Relaxed structures from a DFT study of these cases:
- an O vacancy with added 2 F near the interface of amorphous Al2O3 on amorphous InGaZnO4
- an O vacancy near the interface of amorphous Al2O3 on amorphous InGaZnO4

They can include metastable forms and reference structures, such as a clean host or a free molecule. Learned potentials proposed many of the starting structures, and made any amorphous part.

A periodic cell (Al52F2Ga20In20O157Zn20, charge +2), relaxed in r2SCAN:
271
Lattice="11 0 0 0 11 0 0 0 25.6374" pbc="T T T"
Ga 8.395 3.687 0.149
O 7.609 9.42 0.07
O 0.184 9.912 0.185
In 2.677 4.05 0.523
Zn 3.443 0.583 0.697
F 6.736 6.879 0.832
F 5.275 8.736 0.761
Zn 6.445 10.681 0.835
In 9.343 9.028 1.034
O 9.025 5.204 1.14
In 10.97 6.121 1.125
In 3.462 7.639 1.132
O 1.341 7.751 1.115
O 5.796 3.184 1.223
Ga 5.809 5.162 1.154
O 4.004 5.57 1.15
O 9.185 2.76 1.61
Zn 0.131 2.861 1.628
O 0.32 0.905 1.718
O 3.006 2.255 1.679
O 3.176 9.94 1.748
Zn 1.32 9.749 1.819
O 1.013 4.494 2.15
O 5.679 0.238 2.492
O 9.636 7.477 2.519
O 8.728 10.491 2.515
Ga 5.823 2.072 2.618
O 6.383 5.478 2.955
Zn 8.45 5.797 2.97
Ga 10.281 0.264 3.098
O 4.286 7.687 3.096
Ga 2.832 2.023 3.494
Zn 8.882 2.851 3.508
O 0.336 9.71 3.524
In 4.192 9.882 3.593
O 1.058 6.705 3.703
O 7.211 2.024 3.803
O 4.605 2.663 3.924
Ga 1.325 4.866 3.981
Ga 10.714 7.945 3.962
Zn 4.989 4.667 4.074
In 7.346 10.867 4.185
O 2.88 0.413 4.341
O 1.559 3.005 4.34
O 9.356 4.53 4.262
Zn 2.874 7.095 4.297
In 6.02 7.309 4.32
O 10.079 1.441 4.495
O 5.97 9.358 4.546
O 3.194 5.157 4.591
O 7.911 6.862 5.035
Zn 1.527 10.159 5.046
O 2.91 8.814 5.151
O 8.735 10.053 5.541
Ga 5.656 2.393 5.566
O 6.173 4.187 5.611
Zn 0.111 2.945 5.678
O 10.625 8.097 5.765
O 0.838 4.919 5.918
O 6.539 0.874 5.953
In 8.316 4.958 5.991
O 5.012 6.783 6.138
In 9.744 0.553 6.509
In 2.756 4.09 6.456
O 4.091 2.359 6.627
In 8.652 8.22 6.618
Zn 0.281 6.545 6.758
O 0.794 10.751 6.753
O 9.678 2.657 7.022
In 3.859 8.281 6.954
Zn 2.71 0.914 7.051
O 1.466 2.538 7.196
O 4.123 10.377 7.324
Zn 5.661 5.37 7.373
O 9.403 6.282 7.415
O 1.719 7.689 7.626
In 6.332 10.796 7.68
O 7.426 4.445 7.827
O 7.009 8.787 7.81
Ga 0.782 9.3 7.918
O 3.995 4.524 8.101
O 8.402 0.418 8.16
In 8.055 2.546 8.538
O 6.043 1.874 8.648
Ga 4.367 2.684 8.583
O 10.08 9.043 8.633
In 0.209 3.056 8.81
O 3.286 1.149 9.105
Zn 8.537 5.515 9.055
O 4.162 8.307 9.072
O 5.907 6.109 9.25
Ga 3.84 10.213 9.234
O 1.918 9.756 9.37
O 10.904 1.123 9.537
Zn 2.223 7.617 9.595
O 9.408 3.804 9.672
In 6.29 8.146 9.671
O 5.668 10.375 9.816
O 1.649 3.909 10.036
In 9.326 10.92 10.008
Zn 1.608 0.531 10.094
Ga 4.621 5.261 10.243
O 8.296 7.063 10.24
Ga 9.959 7.912 10.155
O 4.499 3.396 10.401
O 0.462 6.932 10.374
Zn 6.08 1.249 10.551
O 8.03 1.502 10.597
O 3.163 6.387 10.752
Ga 2.845 3.01 11.202
O 9.732 9.37 11.324
In 1.174 5.359 11.605
O 2.151 1.403 11.684
In 9.163 2.815 11.748
O 3.408 9.341 11.79
Ga 4.227 7.489 11.941
O 5.414 5.878 11.957
Zn 7.517 6.288 11.973
O 5.917 8.434 11.955
O 5.204 1.201 12.231
O 10.905 3.719 12.281
O 8.132 4.551 12.402
Zn 5.018 10.301 12.385
O 2.819 4.248 12.552
O 10.115 1.056 12.753
Ga 0.935 1.239 13.035
Ga 9.806 8.946 13.132
O 8.324 7.734 13.232
Ga 2.308 9.108 13.286
Zn 4.37 4.901 13.398
O 0.562 8.284 13.4
O 3.276 7.338 13.48
O 0.586 5.636 13.64
Ga 5.942 2.028 13.652
O 7.799 2.19 13.737
Ga 6.718 8.432 13.776
O 1.564 10.742 13.876
O 5.885 3.843 13.975
O 6.273 10.188 14.043
Al 0.07 4.021 14.092
Al 7.763 4.065 14.065
O 1.005 2.523 14.301
O 9.506 9.928 14.637
Al 0.668 7.011 14.65
In 9.313 1.053 14.781
O 9.437 3.816 14.847
O 7.477 5.583 15.038
O 3.17 9.244 15.058
O 5.75 7.61 15.218
O 5.333 1.458 15.341
O 4.149 5.699 15.313
Al 3.68 7.518 15.298
O 10.246 7.248 15.642
Al 1.998 10.445 15.607
Al 6.196 10.936 15.645
O 2.01 6.796 15.729
O 3.09 3.413 15.802
Al 5.84 5.706 15.827
O 0.685 4.279 16.038
Al 8.677 6.495 16.026
Al 1.431 2.53 16.054
Al 2.475 5.063 16.055
Al 9.861 8.983 16.137
O 7.826 0.336 16.211
O 2.273 1.008 16.274
O 8.197 8.233 16.346
O 0.533 9.666 16.327
O 10.552 1.885 16.445
Al 4.615 2.769 16.378
Al 9.824 3.58 16.664
O 5.766 4.103 16.747
O 5.563 9.763 16.786
Al 6.532 8.22 16.924
O 8.091 2.831 17.249
O 8.95 5.163 17.2
O 3.99 7.676 17.282
O 6.648 6.386 17.38
Al 7.287 4.35 17.62
O 2.773 10.178 17.673
Al 7.909 1.17 17.765
O 2.533 5.22 17.83
Al 4.227 9.322 17.838
O 4.316 1.944 17.894
O 1.563 2.584 18.033
Al 1.035 9.595 18.028
Al 2.662 1.063 18.106
Al 2.757 6.883 18.31
O 10.174 9.095 18.43
O 10.349 3.52 18.484
O 1.386 7.955 18.527
Al 10.911 1.789 18.621
Al 1.204 4.295 18.643
O 6.502 0.565 18.661
O 9.346 0.813 18.723
O 6.768 8.512 18.703
O 0.902 0.2 18.8
O 0.156 5.734 18.944
Al 7.223 6.8 19.144
Al 9.469 5.037 19.216
Al 10.715 7.447 19.215
O 7.479 4.76 19.34
O 8.973 6.841 19.322
Al 5.12 1.543 19.442
O 4.571 9.378 19.627
Al 9.489 10.286 19.6
Al 6.415 9.977 19.79
O 3.361 0.92 19.863
O 3.48 6.742 19.926
O 1.967 4.222 20.33
O 0.481 1.912 20.421
O 5.931 2.87 20.449
O 5.964 6.414 20.359
O 8.025 10.198 20.509
Al 1.011 0.185 20.68
Al 4.853 7.795 20.71
Al 6.177 4.673 20.806
O 5.599 0.391 20.896
O 9.755 4.686 20.943
O 0.153 7.494 20.943
O 2.141 9.752 20.857
Al 3.794 10.534 20.93
O 10.504 10.304 20.997
Al 2.985 5.489 21.068
O 6.223 8.809 21.394
Al 1.329 2.994 21.46
Al 6.611 1.732 21.734
O 4.409 4.662 21.798
Al 0.069 5.768 21.77
Al 1.706 8.176 21.768
O 3.666 8.121 22.049
O 1.815 6.297 22.11
Al 7.598 9.607 22.14
O 8.235 2.404 22.233
Al 8.859 4.224 22.432
O 7.138 4.884 22.356
O 0.992 0.453 22.493
O 2.697 2.433 22.505
O 0.508 4.015 22.603
O 3.855 10.934 22.746
Al 10.612 10.225 22.804
Al 4.149 3.314 22.939
O 9.097 9.095 22.929
O 7.157 0.2 23.003
O 9.819 6.021 22.989
O 5.54 2.195 23.124
O 0.766 8.843 23.239
Al 2.442 0.826 23.302
Al 5.401 0.044 23.666
Al 8.468 1.408 23.733
Al 9.316 7.498 23.713
Al 4.194 8.149 23.701
Al 6.597 5.793 23.799
O 5.536 9.305 24.009
O 9.955 0.496 24.089
O 7.64 7.187 24.082
O 9.369 3.761 24.164
O 5.213 6.806 24.244
Al 0.149 3.931 24.299
O 4.119 3.465 24.698
O 2.84 8.253 24.798
O 2.086 0.519 24.958
Al 1.02 8.439 24.996
O 7.533 2.072 25.087
Al 5.762 2.624 25.083
O 6.686 4.574 25.119
Al 6.476 8.136 25.123
O 1.082 5.129 25.195
O 10.276 7.625 25.21
O 5.196 0.8 25.304
O 0.509 2.544 25.312
Al 0.343 0.737 25.435

A periodic cell (Al52F2Ga20In20O157Zn20, charge +3, net moment 1 μB), relaxed in r2SCAN:
271
Lattice="11 0 0 0 11 0 0 0 25.6374" pbc="T T T"
O 7.625 9.402 0.033
Ga 8.406 3.679 0.063
O 0.196 9.89 0.203
In 2.725 4.081 0.543
Zn 3.445 0.588 0.731
F 6.869 6.827 0.804
F 5.346 8.645 0.812
Zn 6.456 10.596 0.898
In 9.359 8.998 1.008
In 0.015 6.112 1.139
O 1.356 7.748 1.131
O 5.79 3.16 1.21
Ga 5.849 5.139 1.156
O 9.065 5.132 1.188
O 4.053 5.58 1.168
In 3.479 7.638 1.169
Zn 0.24 2.854 1.605
O 9.258 2.963 1.602
O 0.249 0.917 1.691
O 2.954 2.259 1.682
O 3.194 9.913 1.734
Zn 1.335 9.737 1.829
O 1.065 4.504 2.145
O 5.642 0.221 2.489
O 9.655 7.449 2.496
O 8.715 10.454 2.479
Ga 5.848 2.054 2.612
O 6.411 5.478 2.941
Zn 8.454 5.828 3.041
Ga 10.254 0.24 3.088
O 4.292 7.69 3.123
Ga 2.84 2.045 3.51
Zn 8.928 2.88 3.545
O 0.331 9.711 3.507
In 4.183 9.886 3.61
O 7.311 1.955 3.671
O 1.074 6.709 3.684
O 4.629 2.653 3.909
Ga 10.727 7.939 3.948
Ga 1.344 4.876 3.985
Zn 5.01 4.673 4.06
In 7.344 10.861 4.171
O 2.862 0.417 4.311
O 9.398 4.552 4.292
Zn 2.881 7.093 4.326
In 6.019 7.318 4.332
O 1.555 3.018 4.353
O 10.104 1.445 4.466
O 3.212 5.155 4.584
O 5.963 9.369 4.573
O 7.919 6.863 5.007
Zn 1.512 10.179 5.037
O 2.892 8.831 5.142
O 8.746 10.07 5.513
Ga 5.603 2.424 5.599
O 6.194 4.178 5.571
Zn 0.117 3.008 5.703
O 10.627 8.117 5.744
O 6.533 0.921 5.91
O 0.857 4.965 5.916
In 8.31 4.957 6.006
O 4.996 6.798 6.13
In 9.744 0.594 6.464
In 2.754 4.146 6.479
O 4.045 2.389 6.628
In 8.656 8.237 6.595
O 0.798 10.797 6.741
Zn 0.27 6.575 6.767
In 3.862 8.317 6.936
O 9.659 2.7 6.996
Zn 2.663 0.958 7.068
O 1.447 2.61 7.243
O 4.118 10.42 7.291
Zn 5.649 5.412 7.387
O 9.392 6.311 7.415
O 1.718 7.727 7.609
In 6.32 10.821 7.631
O 7.4 4.462 7.824
O 7.016 8.819 7.782
Ga 0.791 9.337 7.902
O 8.389 0.456 8.096
O 3.992 4.551 8.118
In 8.027 2.57 8.495
O 6.018 1.896 8.628
Ga 4.35 2.718 8.597
O 10.085 9.08 8.612
In 0.181 3.095 8.845
O 4.168 8.346 9.043
O 3.275 1.182 9.098
Zn 8.482 5.556 9.051
Ga 3.842 10.25 9.195
O 5.94 6.147 9.267
O 1.925 9.799 9.351
O 10.9 1.15 9.538
Zn 2.251 7.673 9.57
In 6.29 8.185 9.647
O 9.365 3.822 9.682
O 5.668 10.396 9.781
In 9.319 10.919 9.914
Zn 1.606 0.566 10.093
O 1.584 3.939 10.133
Ga 9.975 7.935 10.131
O 8.308 7.109 10.239
Ga 4.676 5.293 10.271
O 4.481 3.432 10.421
O 0.493 6.98 10.359
Zn 6.056 1.239 10.529
O 8.005 1.468 10.552
O 3.192 6.423 10.733
Ga 2.843 3.041 11.249
O 9.748 9.417 11.285
In 1.335 5.487 11.591
O 2.205 1.396 11.693
In 9.005 2.865 11.681
O 3.39 9.339 11.804
Ga 4.248 7.516 11.943
O 5.423 5.923 11.98
Zn 7.504 6.319 11.957
O 5.91 8.492 11.955
O 5.175 1.216 12.215
O 10.878 3.364 12.36
O 8.146 4.599 12.426
Zn 4.988 10.324 12.389
O 2.777 4.256 12.614
O 10.156 1.169 12.754
Ga 1.003 1.242 13.041
Ga 9.784 8.945 13.067
O 8.305 7.76 13.225
O 0.534 8.23 13.326
Ga 2.277 9.076 13.275
Zn 4.361 4.926 13.409
O 0.376 5.537 13.479
O 3.248 7.303 13.453
Ga 5.9 2.037 13.645
O 7.763 2.181 13.657
Ga 6.694 8.456 13.763
O 1.513 10.699 13.869
O 5.86 3.842 14.009
Al 0.053 3.918 14.123
Al 7.729 4.059 14.052
O 6.251 10.204 14.064
O 0.999 2.436 14.381
Al 0.595 6.91 14.523
O 9.505 10.005 14.534
In 9.299 1.154 14.796
O 9.401 3.682 14.867
O 7.481 5.566 15.046
O 3.115 9.208 15.059
O 5.751 7.603 15.216
O 5.328 1.467 15.348
Al 3.62 7.486 15.28
O 4.124 5.696 15.358
O 10.207 7.253 15.531
O 1.936 6.726 15.605
Al 1.956 10.423 15.602
Al 6.195 10.952 15.66
Al 5.83 5.707 15.814
O 3.073 3.412 15.862
O 0.645 4.278 15.955
Al 8.66 6.515 16.006
Al 9.842 9.002 15.979
Al 1.44 2.509 16.106
Al 2.418 5.048 16.061
O 7.835 0.381 16.215
O 2.27 0.97 16.297
O 8.207 8.271 16.317
O 0.466 9.682 16.325
Al 4.623 2.78 16.384
O 10.57 1.907 16.569
Al 9.85 3.622 16.687
O 5.771 4.114 16.77
O 5.556 9.763 16.797
Al 6.547 8.234 16.91
O 8.989 5.205 17.183
O 8.133 2.869 17.301
O 3.923 7.661 17.257
O 6.676 6.399 17.366
Al 7.31 4.391 17.599
O 2.726 10.122 17.704
Al 7.924 1.2 17.784
O 2.33 5.259 17.842
Al 4.204 9.302 17.825
O 4.323 1.921 17.883
Al 0.964 9.568 18.026
Al 2.66 1.033 18.113
O 1.588 2.587 18.056
Al 2.714 6.89 18.31
O 1.267 7.862 18.426
O 10.437 3.646 18.504
O 10.152 9.119 18.516
Al 10.92 1.801 18.583
O 6.521 0.572 18.669
O 6.798 8.509 18.698
O 0.893 0.191 18.8
O 9.342 0.869 18.78
Al 1.221 4.251 18.812
Al 7.229 6.797 19.14
O 7.47 4.767 19.334
Al 10.667 7.49 19.273
Al 5.127 1.553 19.427
Al 9.419 4.981 19.365
O 8.989 6.794 19.353
O 0.19 5.727 19.644
O 4.585 9.376 19.617
Al 9.491 10.334 19.632
Al 6.429 9.973 19.78
O 3.362 0.936 19.866
O 3.504 6.742 19.878
O 0.518 1.929 20.397
O 2.122 4.123 20.379
O 5.977 6.416 20.365
O 5.91 2.87 20.469
O 8.029 10.201 20.537
Al 1.057 0.203 20.666
Al 4.855 7.79 20.701
Al 6.139 4.673 20.808
O 5.591 0.39 20.888
O 0.155 8.045 20.911
O 2.212 9.797 20.893
Al 3.845 10.572 20.931
O 9.615 4.375 21.01
O 10.54 10.325 21.017
Al 2.977 5.535 21.063
O 6.21 8.808 21.394
Al 1.44 2.894 21.492
Al 0.052 5.487 21.61
Al 6.543 1.701 21.763
O 4.393 4.721 21.837
Al 1.757 8.263 21.821
O 1.651 6.396 21.872
O 3.669 8.008 22.075
Al 7.606 9.554 22.145
O 8.194 2.229 22.294
Al 8.715 3.971 22.423
O 7.102 4.793 22.356
O 1.015 0.517 22.486
O 2.789 2.386 22.542
O 0.621 3.985 22.578
O 9.957 6.186 22.74
Al 10.646 10.239 22.828
O 3.888 10.891 22.769
O 9.126 9.113 22.926
Al 4.179 3.352 22.973
O 7.087 0.089 23.061
O 5.574 2.253 23.159
Al 2.477 0.795 23.332
O 0.84 8.922 23.288
Al 9.383 7.486 23.645
Al 4.207 8.012 23.729
Al 5.38 10.898 23.745
Al 8.393 1.208 23.78
Al 6.653 5.749 23.792
O 7.692 7.153 24.026
O 9.951 0.443 24.102
O 9.38 3.907 24.107
O 5.51 9.184 24.053
Al 0.173 3.939 24.264
O 5.258 6.706 24.27
O 4.139 3.474 24.728
O 2.851 8.147 24.807
O 2.087 0.508 24.982
Al 1.037 8.418 25.016
O 7.573 2.033 25.106
Al 5.767 2.577 25.083
O 6.74 4.543 25.123
Al 6.526 8.068 25.128
O 1.11 5.108 25.191
O 10.303 7.581 25.185
O 5.209 0.753 25.317
O 0.436 2.523 25.261
Al 0.334 0.72 25.441

A periodic cell (Al52F2Ga20In20O157Zn20, charge +4), relaxed in r2SCAN:
271
Lattice="11 0 0 0 11 0 0 0 25.6374" pbc="T T T"
O 7.611 9.407 0.04
O 0.192 9.882 0.193
In 2.742 4.077 0.525
Zn 3.396 0.574 0.707
F 6.85 6.838 0.823
F 5.329 8.665 0.798
Zn 6.397 10.589 0.858
In 9.339 8.98 1.007
In 3.49 7.642 1.14
O 1.373 7.746 1.115
O 5.78 3.15 1.181
Ga 5.851 5.153 1.172
O 4.053 5.578 1.157
In 0.069 6.12 1.217
O 9.111 4.994 1.388
O 0.018 0.961 1.645
Zn 0.331 2.825 1.615
O 9.23 3.491 1.553
O 2.891 2.25 1.692
O 3.176 9.917 1.736
Zn 1.325 9.688 1.811
O 1.059 4.479 2.19
O 5.629 0.207 2.486
O 9.666 7.402 2.502
O 8.725 10.327 2.544
Ga 5.889 2.036 2.588
O 6.416 5.458 2.962
Ga 10.226 0.196 3.118
O 4.302 7.686 3.111
Zn 8.431 5.894 3.206
O 7.464 1.851 3.454
Ga 2.879 2.044 3.532
O 0.357 9.702 3.507
In 4.181 9.88 3.604
Zn 8.962 2.886 3.668
O 1.085 6.695 3.659
O 4.69 2.635 3.909
Ga 1.363 4.864 4.02
Ga 10.744 7.932 3.952
Zn 5.034 4.659 4.1
In 7.345 10.816 4.162
O 2.88 0.412 4.32
O 9.438 4.556 4.338
Zn 2.89 7.088 4.312
O 1.603 3.012 4.399
In 5.997 7.314 4.377
O 10.142 1.423 4.483
O 3.235 5.154 4.606
O 5.944 9.361 4.605
O 7.901 6.821 5.047
Zn 1.528 10.18 5.052
O 2.895 8.814 5.15
O 6.225 4.144 5.611
O 8.736 10.067 5.552
Ga 5.574 2.409 5.653
Zn 0.14 2.986 5.733
O 10.617 8.089 5.742
O 6.566 0.935 5.869
O 0.873 4.969 5.936
In 8.368 4.899 6.086
O 4.991 6.779 6.173
In 9.732 0.598 6.498
In 2.755 4.146 6.513
In 8.667 8.228 6.631
O 4.02 2.372 6.65
Zn 0.286 6.577 6.795
O 0.798 10.787 6.754
O 9.593 2.735 6.944
In 3.849 8.311 6.96
Zn 2.642 0.938 7.11
O 1.432 2.6 7.26
O 4.13 10.409 7.315
Zn 5.678 5.413 7.421
O 9.413 6.293 7.441
O 1.714 7.728 7.634
In 6.338 10.815 7.614
O 7.003 8.801 7.785
O 7.399 4.477 7.893
Ga 0.781 9.339 7.935
O 8.396 0.452 8.138
O 4.019 4.535 8.136
O 6.028 1.875 8.61
In 8.042 2.566 8.552
Ga 4.358 2.695 8.624
O 10.073 9.065 8.625
In 0.214 3.096 8.889
O 3.275 1.165 9.118
Zn 8.539 5.54 9.1
O 4.149 8.332 9.074
Ga 3.85 10.24 9.228
O 5.904 6.153 9.294
O 1.921 9.786 9.376
O 10.902 1.129 9.508
Zn 2.232 7.65 9.607
O 9.404 3.813 9.684
In 6.297 8.189 9.672
O 5.684 10.386 9.783
In 9.319 10.932 9.991
Zn 1.597 0.542 10.118
O 1.67 3.94 10.083
O 8.301 7.101 10.249
Ga 9.968 7.939 10.163
Ga 4.621 5.276 10.259
O 4.507 3.408 10.431
O 0.474 6.957 10.369
Zn 6.083 1.228 10.536
O 8.023 1.512 10.583
O 3.164 6.405 10.763
Ga 2.859 3.026 11.244
O 9.744 9.4 11.323
In 1.188 5.403 11.627
O 2.142 1.424 11.694
In 9.136 2.813 11.771
O 3.408 9.354 11.794
Ga 4.231 7.512 11.947
O 5.412 5.885 11.981
Zn 7.515 6.322 11.979
O 5.919 8.442 11.954
O 5.201 1.208 12.216
O 10.868 3.767 12.284
O 8.129 4.578 12.399
Zn 5.001 10.313 12.419
O 2.822 4.271 12.588
O 10.115 1.079 12.753
Ga 0.933 1.238 13.046
Ga 9.805 8.96 13.132
O 8.324 7.75 13.232
Ga 2.3 9.112 13.284
Zn 4.378 4.931 13.413
O 0.558 8.29 13.397
O 3.272 7.341 13.479
Ga 5.941 2.037 13.636
O 0.59 5.654 13.649
O 7.8 2.209 13.716
Ga 6.722 8.446 13.786
O 1.558 10.745 13.875
O 5.889 3.854 13.958
O 6.266 10.2 14.041
Al 0.061 4.046 14.103
Al 7.76 4.087 14.068
O 1.016 2.553 14.28
O 9.5 9.936 14.64
Al 0.662 7.031 14.663
In 9.294 1.05 14.777
O 9.428 3.839 14.843
O 7.469 5.597 15.04
O 3.174 9.253 15.047
O 5.744 7.622 15.218
O 5.329 1.474 15.324
O 4.147 5.708 15.312
Al 3.682 7.529 15.297
Al 2 10.449 15.606
Al 6.182 10.947 15.644
O 2.01 6.807 15.732
O 10.242 7.257 15.655
O 3.085 3.421 15.794
Al 5.835 5.723 15.834
Al 1.43 2.54 16.045
O 0.68 4.286 16.032
Al 2.472 5.071 16.047
Al 8.672 6.505 16.028
Al 9.853 8.993 16.149
O 7.813 0.344 16.206
O 2.271 1.017 16.261
O 8.186 8.242 16.339
O 0.533 9.669 16.314
O 10.548 1.893 16.401
Al 4.608 2.775 16.37
Al 9.816 3.582 16.654
O 5.762 4.108 16.734
O 5.557 9.774 16.788
Al 6.526 8.231 16.923
O 8.089 2.835 17.237
O 8.946 5.168 17.201
O 3.99 7.681 17.275
O 6.644 6.391 17.382
Al 7.282 4.352 17.609
O 2.766 10.184 17.658
Al 7.902 1.176 17.76
O 2.529 5.219 17.822
Al 4.219 9.327 17.833
O 4.311 1.944 17.883
O 1.554 2.579 18.027
Al 1.032 9.596 18.012
Al 2.658 1.064 18.094
Al 2.752 6.885 18.293
O 10.159 9.091 18.396
O 10.346 3.514 18.469
O 1.379 7.957 18.513
Al 10.911 1.788 18.638
Al 1.205 4.291 18.629
O 6.5 0.57 18.664
O 9.346 0.814 18.711
O 6.765 8.514 18.703
O 0.896 0.195 18.796
O 0.154 5.728 18.942
Al 7.218 6.803 19.139
Al 9.46 5.032 19.194
Al 10.709 7.447 19.187
O 7.473 4.751 19.333
O 8.97 6.838 19.323
Al 5.109 1.541 19.43
O 4.564 9.378 19.622
Al 9.483 10.28 19.577
Al 6.408 9.98 19.78
O 3.352 0.919 19.855
O 3.475 6.74 19.909
O 1.96 4.213 20.32
O 0.472 1.898 20.429
O 5.917 2.863 20.447
O 5.961 6.408 20.356
O 8.023 10.191 20.499
Al 1.01 0.168 20.671
Al 4.846 7.789 20.694
Al 6.171 4.665 20.78
O 5.584 0.386 20.894
O 9.762 4.653 20.916
O 0.167 7.483 20.915
O 2.145 9.74 20.855
Al 3.789 10.534 20.919
Al 2.988 5.479 21.044
O 10.506 10.271 20.972
O 6.21 8.799 21.391
Al 1.33 2.986 21.453
Al 6.583 1.723 21.724
Al 0.075 5.749 21.734
O 4.404 4.654 21.79
Al 1.719 8.161 21.755
O 3.665 8.086 22.047
O 1.813 6.283 22.087
Al 7.605 9.562 22.112
O 8.222 2.356 22.252
O 7.142 4.851 22.331
Al 8.856 4.191 22.379
O 0.98 0.42 22.491
O 2.69 2.412 22.501
O 0.515 4.01 22.601
O 3.838 10.912 22.747
Al 10.616 10.182 22.774
Al 4.141 3.301 22.919
O 9.835 6.033 22.939
O 9.103 9.07 22.911
O 7.122 0.134 23.001
O 5.54 2.188 23.133
O 0.76 8.802 23.235
Al 2.423 0.808 23.305
Al 8.421 1.272 23.691
Al 9.339 7.481 23.699
Al 4.189 8.083 23.697
Al 5.374 10.961 23.662
Al 6.609 5.785 23.751
O 7.653 7.169 24.049
O 5.51 9.244 24.034
O 9.927 0.431 24.068
O 9.368 3.851 24.126
Al 0.155 3.94 24.294
O 5.225 6.756 24.254
O 4.111 3.441 24.687
O 2.843 8.206 24.798
O 2.041 0.537 24.968
Al 1.027 8.408 24.987
O 7.525 1.987 25.072
Al 5.69 2.519 25.064
O 6.719 4.596 25.113
Al 6.497 8.095 25.111
O 1.092 5.099 25.241
O 10.279 7.559 25.23
O 5.162 0.739 25.296
O 0.401 2.521 25.284
Al 0.27 0.71 25.402
Ga 8.272 3.624 25.553
